Relaxed structures: In0.375Ga0.625As0.8125Sb0.1875/AlAs0.25Sb0.75 on InP(001)

Each layer is strained to the substrate's lattice, and an alloy is one quasirandom cell.

A superlattice of the two layers (Al24As26Ga15In9Sb22), relaxed in r2SCAN:
96
Lattice="8.3226 0 0 0 8.3226 0 0 0 36.2801" pbc="T T T"
Ga 0.023 4.024 0.591
In 0.003 0.131 0.704
Ga 4.146 4.125 0.691
Ga 4.162 0.053 0.785
As 2.057 4.033 2.024
As 6.271 4.043 2.015
As 2.165 0.13 2.207
As 6.163 0.131 2.201
In 2.022 6.184 3.516
In 6.311 6.201 3.538
Ga 6.206 2.142 3.625
Ga 2.119 2.152 3.619
As 0.012 2.119 4.932
As 4.149 2.225 5.091
As 0.018 6.22 5.148
Sb 4.152 6.126 5.238
In 0.08 0.073 6.569
In 4.064 0.136 6.684
In 0.004 4.095 6.665
Ga 4.156 4.048 6.778
As 2.151 4.107 8.21
As 6.171 4.093 8.207
As 2.035 0.032 8.324
Sb 6.273 0.016 8.313
Ga 2.031 6.189 9.601
Ga 2.091 2.114 9.678
Ga 6.221 2.187 9.748
Ga 6.296 6.085 9.662
As 0.009 2.21 11.009
As 4.146 2.108 11.122
As 0.014 6.09 11.052
Sb 4.151 6.219 11.179
In 8.319 0.03 12.448
Ga 0.014 4.097 12.545
Ga 4.162 0.132 12.594
Ga 4.148 4.035 12.645
As 2.134 0.122 13.977
As 6.186 0.123 13.985
As 2.051 4.033 13.966
As 6.269 4.04 13.972
In 2.046 6.235 15.383
In 6.285 6.252 15.415
Ga 2.061 2.08 15.468
Ga 6.256 2.069 15.488
As 0.015 2.058 16.893
As 4.139 2.062 16.88
As 0.022 6.277 17.022
Sb 4.147 6.249 17.138
Al 0.009 4.145 18.258
Al 0.085 0.032 18.365
Al 4.155 3.972 18.426
Al 4.052 0.179 18.495
As 2.025 0.075 19.925
Sb 6.273 0.065 19.93
Sb 2.026 4.119 19.941
Sb 6.297 4.102 19.931
Al 6.239 6.247 21.448
Al 2.071 6.363 21.354
Al 1.949 1.991 21.495
Al 6.385 2.079 21.598
Sb 4.143 2.072 22.984
Sb 0.02 6.256 23.024
Sb 4.131 6.261 23.018
As 0.032 2.063 23.053
Al 0.003 0.109 24.537
Al 0.018 4.049 24.52
Al 4.162 0.031 24.614
Al 4.146 4.14 24.595
Sb 2.06 0.065 26.172
Sb 6.266 0.067 26.172
Sb 2.061 4.095 26.18
Sb 6.262 4.101 26.175
Al 2.067 6.245 27.661
Al 6.26 6.26 27.683
Al 2.077 2.075 27.877
Al 6.245 2.064 27.893
As 4.146 2.048 29.266
As 0.016 2.059 29.283
Sb 0.017 6.267 29.276
Sb 4.149 6.273 29.26
Al 4.157 4.047 30.691
Al 0.008 4.063 30.713
Al 0.096 0.102 30.804
Al 4.064 0.117 30.816
Sb 6.251 0.048 32.315
As 2.069 0.066 32.307
Sb 2.093 4.142 32.302
Sb 6.234 4.122 32.294
Al 2.008 2.007 33.849
Al 2.1 6.363 33.754
Al 6.338 2.093 33.95
Al 6.216 6.24 33.852
As 0.036 2.134 35.308
Sb 4.149 2.052 35.403
Sb 0.024 6.191 35.373
Sb 4.134 6.285 35.47
